Relaxed structures: I4/mmm Ca4As2O(001) on Pm-3m TlCl(110)

6 cells of Ca4As2O(001) on 6 of TlCl(110), with [010] along [1-12]; the film is strained by +2.6% and −3.2% in the plane and +0.4% along its normal. The learned potential PET-MAD placed the film on the substrate, for up to three pairs of terminations. DFT then relaxed up to 6 Å on each side of the interface, with the rest of the substrate held and the rest of the film rigid, and the same atoms of each slab alone.

The interface (36 As, 72 Ca, 42 Cl, 18 O and 42 Tl atoms), relaxed in r2SCAN+rVV10:
210
Lattice="7.5924 5.3686 0 -7.5924 10.7372 0 0 0 53.76" pbc="T T F"
Cl 1.888 2.689 7.034
Tl -0.011 5.367 6.965
Tl 3.785 5.367 6.965
Tl 7.582 5.367 6.965
Cl -1.908 8.058 7.034
Cl 1.888 8.058 7.034
Cl 5.684 8.058 7.034
Tl -3.807 10.735 6.965
Tl -0.011 10.735 6.965
Tl 3.785 10.735 6.965
Cl -1.908 13.426 7.034
Cl 1.888 13.426 7.034
Tl 0.003 2.684 9.649
Cl -1.9 5.369 9.593
Cl 1.896 5.369 9.593
Cl 5.692 5.369 9.593
Tl -3.793 8.053 9.649
Tl 0.003 8.053 9.649
Tl 3.8 8.053 9.649
Cl -5.697 10.738 9.593
Cl -1.9 10.738 9.593
Cl 1.896 10.738 9.593
Tl -3.793 13.421 9.649
Tl 0.003 13.421 9.649
Tl 0 0 12.4
Cl -1.898 2.684 12.4
Cl 1.898 2.684 12.4
Tl -3.796 5.369 12.4
Tl 0 5.369 12.4
Tl 3.796 5.369 12.4
Cl -5.694 8.053 12.4
Cl -1.898 8.053 12.4
Cl 1.898 8.053 12.4
Tl -3.796 10.737 12.4
Tl 0 10.737 12.4
Cl -1.898 13.422 12.4
Tl 0 2.684 15.084
Tl 3.796 2.684 15.084
Cl -1.898 5.369 15.084
Cl 1.898 5.369 15.084
Cl 5.694 5.369 15.084
Tl -3.796 8.053 15.084
Tl 0 8.053 15.084
Tl 3.796 8.053 15.084
Cl -5.694 10.737 15.084
Cl -1.898 10.737 15.084
Cl 1.898 10.737 15.084
Tl 0 13.422 15.084
Tl 0 0 17.768
Cl -1.898 2.684 17.768
Cl 1.898 2.684 17.768
Tl -3.796 5.369 17.768
Tl 0 5.369 17.768
Tl 3.796 5.369 17.768
Cl -5.694 8.053 17.768
Cl -1.898 8.053 17.768
Cl 1.898 8.053 17.768
Tl -3.796 10.737 17.768
Tl 0 10.737 17.768
Cl -1.898 13.422 17.768
Cl 1.892 5.362 20.276
Tl 0.006 2.747 20.374
Cl -1.95 5.331 20.384
Cl 5.741 5.395 20.377
Tl -3.809 7.904 20.376
Tl 3.778 7.983 20.368
Tl -0.005 8.188 20.397
Cl -1.892 10.739 20.438
Cl 1.845 10.712 20.412
Cl -5.639 10.758 20.398
Tl -3.806 13.296 20.398
Tl 0.008 13.556 20.368
Tl 5.069 4.991 23.534
Tl -1.172 5.839 23.523
Cl -1.849 2.732 23.608
Tl -3.785 9.528 23.563
Tl 0.086 12.046 23.589
Tl 1.339 2.262 23.685
Cl 1.95 5.42 23.731
Cl -4.326 6.347 23.652
Tl 2.551 8.575 23.682
Cl -0.61 8.983 23.654
Cl -6.968 9.855 23.66
Cl -3.089 12.588 23.652
Ca -1.852 2.727 26.266
Ca 1.948 5.414 26.323
Ca -4.345 6.337 26.275
Ca -0.617 8.966 26.292
Ca -6.944 9.86 26.278
Ca -3.089 12.593 26.293
As 1.31 2.275 26.737
As 2.582 8.552 26.738
As -3.75 9.447 26.739
As 0.049 12.115 26.74
As 5.112 4.97 26.779
As -1.222 5.854 26.774
Ca -0.594 0.932 28.876
O -1.851 2.728 28.888
Ca 3.22 3.628 28.89
Ca 0.043 4.068 28.875
Ca -3.108 4.524 28.875
O 1.945 5.412 28.884
O -4.382 6.309 28.891
Ca 3.847 6.757 28.876
Ca 0.67 7.196 28.889
Ca -2.486 7.649 28.88
Ca -5.648 8.096 28.877
O -0.585 8.991 28.871
O -6.911 9.885 28.89
Ca 1.315 10.334 28.859
Ca -1.85 10.781 28.879
Ca -5.015 11.226 28.861
O -3.116 12.57 28.872
Ca -1.217 13.914 28.88
As 1.313 2.281 30.981
As 5.109 4.965 30.981
As -1.218 5.86 30.981
As 2.579 8.544 30.981
As -3.748 9.439 30.981
As 0.048 12.123 30.981
Ca -1.851 2.728 31.507
Ca 1.945 5.412 31.507
Ca -4.382 6.307 31.507
Ca -0.586 8.991 31.507
Ca -6.913 9.886 31.507
Ca -3.116 12.57 31.507
Ca 1.312 2.281 33.929
Ca 5.108 4.966 33.929
Ca -1.219 5.861 33.929
Ca 2.578 8.545 33.929
Ca -3.749 9.44 33.929
Ca 0.047 12.124 33.929
As -1.852 2.728 34.458
As 1.944 5.412 34.458
As -4.383 6.307 34.458
As -0.587 8.992 34.458
As -6.914 9.886 34.458
As -3.117 12.571 34.458
Ca -0.585 0.939 36.574
O 1.312 2.282 36.571
Ca 3.211 3.623 36.574
Ca 0.046 4.071 36.573
Ca -3.116 4.518 36.574
O 5.109 4.966 36.571
O -1.218 5.861 36.571
Ca 3.843 6.755 36.573
Ca 0.68 7.203 36.574
Ca -2.484 7.65 36.573
Ca -5.647 8.097 36.574
O 2.578 8.545 36.571
O -3.749 9.44 36.571
Ca 1.312 10.334 36.573
Ca -1.851 10.782 36.574
Ca -5.015 11.229 36.573
O 0.047 12.124 36.571
Ca -1.219 13.913 36.573
As -1.85 2.728 38.689
As 1.946 5.412 38.689
As -4.381 6.307 38.689
As -0.585 8.992 38.689
As -6.912 9.886 38.689
As -3.116 12.571 38.689
Ca 1.312 2.281 39.216
Ca 5.109 4.965 39.216
Ca -1.218 5.86 39.216
Ca 2.578 8.544 39.216
Ca -3.749 9.439 39.216
Ca 0.047 12.123 39.216
Ca -1.851 2.729 41.637
Ca 1.945 5.413 41.637
Ca -4.382 6.308 41.637
Ca -0.586 8.992 41.637
Ca -6.913 9.887 41.637
Ca -3.117 12.571 41.637
As 1.311 2.281 42.166
As 5.108 4.965 42.166
As -1.219 5.86 42.166
As 2.577 8.544 42.166
As -3.75 9.439 42.166
As 0.046 12.123 42.166
Ca -0.589 0.937 44.26
O -1.852 2.728 44.322
Ca 3.207 3.621 44.26
Ca 0.045 4.069 44.284
Ca -3.12 4.516 44.26
O 1.945 5.412 44.322
O -4.382 6.307 44.322
Ca 3.842 6.753 44.284
Ca 0.676 7.201 44.26
Ca -2.485 7.648 44.284
Ca -5.651 8.095 44.26
O -0.586 8.991 44.322
O -6.913 9.886 44.322
Ca 1.311 10.332 44.284
Ca -1.855 10.78 44.26
Ca -5.016 11.227 44.284
O -3.117 12.57 44.322
Ca -1.22 13.911 44.284
As 1.311 2.276 46.393
As 5.108 4.96 46.393
As -1.219 5.855 46.393
As 2.577 8.54 46.393
As -3.75 9.434 46.393
As 0.046 12.119 46.393
Ca -1.85 2.732 46.796
Ca 1.946 5.417 46.796
Ca -4.381 6.311 46.796
Ca -0.585 8.996 46.796
Ca -6.912 9.89 46.796
Ca -3.116 12.575 46.796

The strained slab of I4/mmm Ca4As2O(001) alone (36 As, 72 Ca and 18 O atoms), relaxed in r2SCAN+rVV10:
126
Lattice="7.5924 5.3686 0 -7.5924 10.7372 0 0 0 33.6" pbc="T T F"
Ca -1.851 2.73 6.57
Ca 1.947 5.416 6.57
Ca -4.383 6.31 6.57
Ca -0.586 8.994 6.571
Ca -6.911 9.892 6.572
Ca -3.12 12.573 6.57
As 1.314 2.275 6.973
As 5.108 4.96 6.976
As -1.22 5.855 6.974
As 2.576 8.541 6.972
As -3.75 9.437 6.973
As 0.045 12.12 6.976
O -1.851 2.727 9.032
O 1.945 5.411 9.032
O -4.382 6.306 9.033
O -0.587 8.99 9.034
O -6.913 9.885 9.035
O -3.118 12.57 9.046
Ca -0.587 0.937 9.114
Ca 3.21 3.622 9.115
Ca 0.049 4.068 9.075
Ca -3.116 4.517 9.113
Ca 3.843 6.755 9.077
Ca 0.674 7.198 9.113
Ca -2.486 7.65 9.077
Ca -5.652 8.093 9.114
Ca 1.314 10.33 9.077
Ca -1.85 10.781 9.113
Ca -5.013 11.226 9.082
Ca -1.218 13.912 9.079
As 1.313 2.281 11.215
As 5.109 4.965 11.215
As -1.218 5.86 11.215
As 2.578 8.544 11.215
As -3.749 9.439 11.215
As 0.047 12.123 11.215
Ca -1.852 2.728 11.741
Ca 1.945 5.412 11.741
Ca -4.382 6.307 11.741
Ca -0.586 8.992 11.741
Ca -6.913 9.886 11.741
Ca -3.117 12.571 11.741
Ca 1.312 2.282 14.163
Ca 5.108 4.966 14.163
Ca -1.219 5.861 14.163
Ca 2.577 8.545 14.163
Ca -3.75 9.44 14.163
Ca 0.046 12.124 14.163
As -1.853 2.728 14.692
As 1.944 5.413 14.692
As -4.383 6.308 14.692
As -0.587 8.992 14.692
As -6.914 9.887 14.692
As -3.118 12.571 14.692
Ca -0.586 0.939 16.808
O 1.312 2.282 16.805
Ca 3.21 3.624 16.808
Ca 0.046 4.071 16.807
Ca -3.117 4.518 16.808
O 5.108 4.966 16.805
O -1.219 5.861 16.805
Ca 3.842 6.755 16.807
Ca 0.679 7.203 16.808
Ca -2.485 7.65 16.807
Ca -5.648 8.098 16.808
O 2.577 8.545 16.805
O -3.75 9.44 16.805
Ca 1.311 10.334 16.807
Ca -1.851 10.782 16.808
Ca -5.016 11.229 16.807
O 0.047 12.124 16.805
Ca -1.219 13.914 16.807
As -1.851 2.728 18.923
As 1.945 5.413 18.923
As -4.382 6.307 18.923
As -0.585 8.992 18.923
As -6.912 9.887 18.923
As -3.116 12.571 18.923
Ca 1.312 2.281 19.45
Ca 5.108 4.965 19.45
Ca -1.219 5.86 19.45
Ca 2.577 8.544 19.45
Ca -3.75 9.439 19.45
Ca 0.047 12.123 19.45
Ca -1.852 2.729 21.871
Ca 1.944 5.413 21.871
Ca -4.383 6.308 21.871
Ca -0.586 8.992 21.871
Ca -6.913 9.887 21.871
Ca -3.117 12.572 21.871
As 1.311 2.281 22.4
As 5.107 4.965 22.4
As -1.22 5.86 22.4
As 2.576 8.544 22.4
As -3.751 9.439 22.4
As 0.046 12.123 22.4
Ca -0.59 0.937 24.494
Ca 3.207 3.622 24.494
Ca 0.045 4.069 24.518
Ca -3.121 4.516 24.494
Ca 3.841 6.753 24.518
Ca 0.676 7.201 24.494
Ca -2.486 7.648 24.518
Ca -5.651 8.095 24.494
Ca 1.31 10.332 24.518
Ca -1.855 10.78 24.494
Ca -5.017 11.227 24.518
Ca -1.221 13.911 24.518
O -1.852 2.728 24.556
O 1.944 5.412 24.556
O -4.383 6.307 24.556
O -0.587 8.991 24.556
O -6.914 9.886 24.556
O -3.118 12.57 24.556
As 1.311 2.276 26.627
As 5.107 4.961 26.627
As -1.22 5.855 26.627
As 2.576 8.54 26.627
As -3.751 9.434 26.627
As 0.045 12.119 26.627
Ca -1.851 2.732 27.03
Ca 1.945 5.417 27.03
Ca -4.382 6.312 27.03
Ca -0.585 8.996 27.03
Ca -6.912 9.891 27.03
Ca -3.116 12.575 27.03
